Relaxed structures: amorphous Hf65Ti19La16 oxide

A learned potential made each cell by melting and quenching, and DFT then relaxed it at 0 K.

A cell of the glass, with its volume free (Hf22La6O67Ti7), relaxed in r2SCAN+rVV10:
102
Lattice="11.0099 0 0 0 11.0099 0 0 0 11.0099" pbc="T T T"
O 4.787 9.566 0.018
O 5.352 6.215 0.145
O 7.491 8.861 0.333
O 9.127 0.859 0.42
O 7.89 6.036 0.549
La 3.178 4.703 0.62
Hf 0.363 2.457 0.72
O 0.569 0.424 0.854
La 2.749 10.895 0.926
O 6.389 0.473 1.043
O 5.134 3.054 1.223
Ti 9.108 7.744 1.159
Ti 6.115 9.679 1.235
O 10.442 6.47 1.341
O 2.18 7.475 1.323
O 2.301 2.505 1.538
Hf 8.915 4.573 1.62
O 7.797 2.894 1.665
Ti 6.309 6.457 1.731
Hf 8.08 0.91 2.116
O 10.588 3.526 2.217
O 5.638 8.068 2.199
Ti 3.754 7.748 2.314
O 4.443 5.933 2.396
O 10.054 8.713 2.472
O 3.87 9.618 2.562
Ti 6.09 3.23 2.735
O 7.946 7.41 2.651
O 6.878 4.952 2.783
Hf 0.764 7.638 2.866
O 7.179 10.149 3.032
O 2.103 0.521 3.238
O 9.57 0.193 3.271
O 2.145 4.54 3.466
O 6.8 1.765 3.638
Hf 2.73 2.423 3.576
O 9.184 5.044 3.617
O 1.276 9.351 3.683
O 4.606 3.571 3.854
O 2.973 7.365 3.877
Hf 0.092 4.436 4.017
Hf 8.709 9.126 4.051
O 0.714 2.351 4.218
Hf 0.29 0.163 4.266
O 0.324 6.461 4.34
Hf 3.83 5.466 4.418
O 4.222 0.894 4.478
Hf 3.14 9.999 4.491
Ti 7.605 5.955 4.552
Hf 6.247 0.074 4.758
O 5.715 6.24 4.83
O 5.119 9.503 5.08
O 8.403 7.49 5.203
O 10.344 9.542 5.3
O 2.679 2.859 5.644
O 7.925 10.355 5.587
O 1.898 0.266 5.875
O 10.299 1.141 5.902
O 7.893 4.936 5.942
O 10.921 4.172 5.976
O 2.893 8.868 6.12
O 3.346 5.751 6.339
O 6.054 1.24 6.382
Hf 0.807 2.429 6.36
Hf 4.034 1.571 6.454
La 10.41 6.902 6.661
La 4.924 7.803 6.854
Hf 9.527 10.591 6.959
La 6.984 3.284 7.163
O 4.672 3.212 7.315
O 9.3 8.72 7.68
Hf 2.063 9.777 7.709
O 1.015 8.052 7.835
O 3.591 0.365 7.931
O 1.562 3.439 8.012
O 0.273 10.792 8.027
Hf 3.442 4.688 8.083
O 9.196 2.904 8.19
O 5.36 5.659 8.175
O 6.43 9.457 8.364
O 3.789 8.949 8.58
O 10.617 5.806 8.742
O 7.741 6.953 8.983
O 8.859 10.999 8.954
Hf 10.86 3.911 9.112
Hf 4.944 10.486 9.207
Hf 8.112 8.858 9.258
O 6.484 1.253 9.373
O 2.762 5.858 9.53
Hf 6.573 5.607 9.74
O 10.898 1.794 9.79
Hf 8.473 1.98 9.847
O 7.011 3.624 9.774
O 4.261 3.677 9.823
La 1.033 7.327 9.98
O 1.578 9.794 10.006
Hf 10.777 10.75 10.093
O 4.112 1.04 10.419
Ti 5.33 2.355 10.448
O 9.9 8.789 10.587
O 1.081 4.069 10.731
O 9.544 3.618 10.835

A cell of the glass, with its volume free (Hf23La4O66Ti7), relaxed in r2SCAN+rVV10:
100
Lattice="10.7861 0 0 0 10.7861 0 0 0 10.7861" pbc="T T T"
O 10.341 3.437 0.015
O 8.584 10.127 0.19
O 0.098 0.673 0.267
O 3.492 4.481 0.304
O 6.655 7.575 0.264
O 1.441 6.727 0.371
O 4.197 8.128 0.354
La 6.099 3.402 0.497
O 1.681 2.308 1.027
O 6.684 0.955 1.101
O 4.331 2.161 1.229
Hf 2.361 8.291 1.266
O 2.843 10.406 1.279
Hf 4.756 0.272 1.535
O 0.422 9.271 1.489
Hf 9.263 3.755 1.743
Ti 5.459 7.676 1.708
O 5.699 5.777 1.857
Hf 1.136 0.45 2.044
Hf 3.008 3.445 1.951
O 9.823 5.609 1.956
Hf 10.181 7.52 2.028
Hf 7.884 10.416 2.027
O 9.032 1.579 2.163
O 5.982 9.495 2.164
O 7.341 3.833 2.507
O 8.371 8.38 2.486
O 1.298 7.23 2.836
O 3.761 7.84 2.766
O 1.776 4.484 3.201
O 4.625 3.876 3.34
O 1.975 1.847 3.389
Ti 6.302 5.092 3.412
O 4.587 0.854 3.553
O 10.085 3.343 3.557
O 10.626 0.074 3.652
O 2.133 9.988 3.747
O 5.968 7.282 3.922
Ti 9.265 1.477 4.024
O 8.055 10.771 3.964
O 7.956 5.766 4.066
Ti 1.589 6.076 4.213
O 10.102 7.879 4.16
Ti 0.994 3.203 4.517
Hf 7.979 7.752 4.486
Hf 4.222 7.972 4.764
Hf 0.554 9.317 4.818
Hf 3.097 0.623 4.852
O 3.305 5.608 4.952
O 8.061 2.266 5.165
Hf 4.207 3.649 5.305
O 0.615 4.985 5.391
O 2.081 7.637 5.384
O 4.319 9.803 5.402
La 6.425 0.481 5.503
O 10.635 2.027 5.525
O 2.401 2.692 5.571
O 6.023 4.58 5.583
La 8.94 4.523 5.701
O 7.196 9.045 5.879
O 9.786 10.035 6.067
O 4.493 1.736 6.291
O 8.788 7.065 6.283
O 1.518 10.477 6.367
O 4.657 7.146 6.634
Hf 2.919 6.217 6.971
O 3.86 4.394 7.14
Hf 10.567 0.81 7.162
Hf 8.652 8.799 7.3
Hf 5.912 4.981 7.649
O 7.745 4.097 7.683
O 6.425 0.823 7.871
O 2.232 7.761 8.053
Ti 2.013 9.614 8.195
O 3.63 10.285 8.184
O 10.447 2.608 8.273
O 10.496 8.535 8.316
Hf 4.561 1.396 8.412
O 9.168 0.062 8.501
O 6.911 6.514 8.47
O 1.824 5.263 8.614
O 0.968 0.362 8.754
O 4.38 5.939 8.898
O 7.394 9.038 8.866
O 5.243 3.409 8.956
O 9.784 5.739 8.983
La 5.179 8.233 8.987
O 2.802 2.484 9.119
Hf 9.047 3.773 9.205
Ti 3.379 4.383 9.286
Hf 0.686 6.903 9.368
Hf 7.334 0.376 9.682
O 7.843 2.304 9.924
O 5.217 0.308 10.048
Hf 0.921 2.133 9.96
O 1.564 9.022 10.004
Hf 8.118 6.716 10.05
Hf 10.368 9.766 10.093
O 9.786 7.756 10.684
O 8.003 4.837 10.754

A cell of the glass, with its volume free (Hf22La6O65Ti6), relaxed in r2SCAN+rVV10:
99
Lattice="10.8183 0 0 0 10.8183 0 0 0 10.8183" pbc="T T T"
Hf 3.292 0.766 0.114
La 5.891 5.486 0.053
Hf 8.852 10.698 0.053
O 9.745 8.852 0.248
O 5.133 1.522 0.339
Hf 9.036 6.965 0.289
Hf 1.754 4.662 0.434
O 3.522 9.63 0.533
O 10.453 1.015 0.568
O 0.086 6.109 0.674
La 1.356 8.605 0.683
O 8.479 4.904 0.843
O 2.661 6.535 0.838
Hf 5.529 8.956 0.933
O 7.004 7.422 1.243
O 6.255 3.381 1.505
O 2.396 1.136 1.811
Ti 6.555 1.458 1.793
O 8.168 0.533 1.93
O 0.735 3.718 2.004
O 3.258 4.285 2.234
O 5.416 10.704 2.28
O 9.2 7.011 2.368
Hf 9.842 4.808 2.451
O 5.403 5.765 2.642
Hf 3.422 6.616 2.735
O 4.766 8.17 2.713
O 2.009 8.166 2.942
Hf 2.179 2.603 3.071
Hf 5.243 3.768 3.166
Hf 7.084 6.947 3.23
O 10.592 9.486 3.437
O 6.498 1.968 3.525
O 7.107 9.025 3.452
O 8.025 5.183 3.656
O 0.242 5.868 3.689
La 9.52 0.951 3.814
O 9.561 3.249 3.752
Ti 10.265 7.678 3.802
Ti 5.174 9.706 3.786
O 3.957 2.422 3.99
O 1.264 0.968 4.261
O 3.522 10.003 4.423
Hf 1.605 9.642 4.474
O 3.174 6.012 4.617
O 8.826 7.533 4.825
O 1.633 3.53 4.968
O 5.888 4.115 5.096
O 6.04 7.249 5.052
Hf 8.445 4.133 5.347
Hf 1.367 5.545 5.334
O 0.782 7.744 5.254
Hf 7.577 9.052 5.428
O 5.924 10.237 5.465
La 5.384 1.736 5.836
O 8.82 10.529 5.753
Ti 1.38 1.981 5.993
O 7.866 2.357 6.006
O 10.504 1.572 6.225
O 10.221 4.695 6.212
Hf 5.439 5.75 6.243
O 1.212 9.802 6.515
O 2.862 1.114 6.697
O 7.512 5.398 6.682
O 3.642 5.05 7.139
O 1.211 6.262 7.213
Hf 8.844 1.077 7.3
Ti 0.54 8.043 7.267
O 7.567 8.365 7.259
O 3.852 8.796 7.536
O 1.312 3 7.762
O 9.774 7.547 7.783
Hf 2.663 10.294 7.948
O 6.932 0.687 7.97
O 4.864 2.716 7.955
O 5.744 6.593 8.014
Ti 8.001 6.694 7.987
Hf 10.817 4.618 8.186
O 9.535 2.762 8.42
Hf 3.184 3.612 8.523
La 5.905 9.181 8.522
La 3.308 6.837 8.807
O 1.505 8.484 8.809
O 9.693 0.248 8.991
O 4.332 0.316 8.998
O 9.161 5.39 9.064
O 1.652 5.121 9.266
Hf 6.006 1.814 9.358
O 6.757 3.792 9.416
O 1.718 0.172 9.631
Hf 0.349 1.717 9.708
O 7.595 7.195 9.678
Hf 8.599 3.586 10.112
O 3.909 4.672 10.062
O 2.31 2.61 10.258
O 10.749 3.654 10.303
O 4.949 7.735 10.321
O 7.797 1.745 10.529
O 6.854 10.005 10.632

A cell of the glass, with its volume free (Hf22La4O64Ti7), relaxed in r2SCAN+rVV10:
97
Lattice="10.7163 0 0 0 10.7163 0 0 0 10.7163" pbc="T T T"
Hf 0.379 1.689 0.488
Hf 10.347 6.862 0.483
Hf 3.068 6.745 0.561
O 5.09 6.97 0.595
O 1.313 8.103 0.551
O 3.961 9.682 0.66
Hf 8.593 9.764 0.707
Hf 3.502 3.223 0.758
O 1.283 5.605 1.038
O 7.885 6.576 1.07
O 1.644 0.16 1.203
Hf 8.111 4.448 1.24
O 9.584 0.645 1.412
O 6.807 10.55 1.446
O 9.979 3.263 1.491
Hf 5.52 8.616 1.572
O 3.945 1.413 2.047
O 1.781 2.989 2.048
O 9.385 8.38 1.953
O 7.185 2.727 2.208
O 9.786 5.703 2.202
Ti 0.576 4.564 2.397
O 3.453 7.848 2.406
O 4.268 3.983 2.521
Hf 5.935 1.211 2.61
Hf 2.92 10.253 2.584
O 7.259 5.173 3.013
Hf 8.278 7.005 3.046
O 6.606 8.106 3.233
O 4.913 10.041 3.215
La 9.126 2.081 3.538
Ti 3.053 2.585 3.557
O 1.449 5.923 3.65
O 2.298 0.993 4.012
O 10.542 3.939 4.038
Hf 5.629 4.383 3.964
O 4.935 2.298 4.209
O 2.182 9.218 4.22
O 7.074 0.766 4.265
Hf 2.862 7.293 4.273
O 4.451 5.934 4.486
O 2.454 3.732 4.779
Ti 5.75 9.412 4.819
O 10.036 0.311 4.883
O 9.429 6.797 4.857
O 7.32 3.301 5.192
Hf 0.246 5.505 5.285
O 4.57 8.15 5.441
O 7.575 9.189 5.437
O 7.061 5.965 5.514
Hf 5.987 1.759 5.91
O 1.466 7.177 5.926
O 5.057 10.688 5.857
O 4.991 4.014 5.983
La 1.514 10.647 5.961
Ti 8.829 10.522 6.097
O 9.598 4.265 6.417
Hf 5.266 6.38 6.457
Hf 8.214 7.501 6.459
Ti 7.792 4.47 6.558
Hf 3.033 4.046 6.693
O 7.699 1.02 6.94
O 2.348 2.047 6.953
O 9.497 8.939 7.036
O 1.139 4.923 7.187
O 3.49 6.031 7.246
O 10.073 0.524 7.487
O 6.453 7.749 7.47
O 5.302 1.72 7.81
O 8.782 6.113 7.782
O 6.238 5.113 7.889
Hf 1.834 6.982 7.967
O 7.975 3.413 8.107
O 1.187 8.951 8.219
O 3.925 3.691 8.437
Hf 10.086 4.645 8.538
Ti 8.706 1.632 8.616
Hf 3.263 1.797 8.696
Ti 10.179 9.669 8.71
O 3.447 10.538 8.824
Hf 5.977 3.385 9.057
O 0.501 6.23 9.248
O 10.114 2.638 9.385
O 8.587 10.583 9.449
O 3.066 7.681 9.463
La 5.835 10.621 9.46
O 7.212 1.795 9.702
La 6.945 6.65 9.692
O 0.508 0.07 9.799
O 9.526 8.38 9.994
O 2.057 2.393 10.195
Hf 2.197 9.586 10.176
O 4.736 2.113 10.306
O 9.246 5.173 10.299
O 6.599 4.397 10.644
O 3.54 4.949 10.648
O 6.784 8.815 10.598
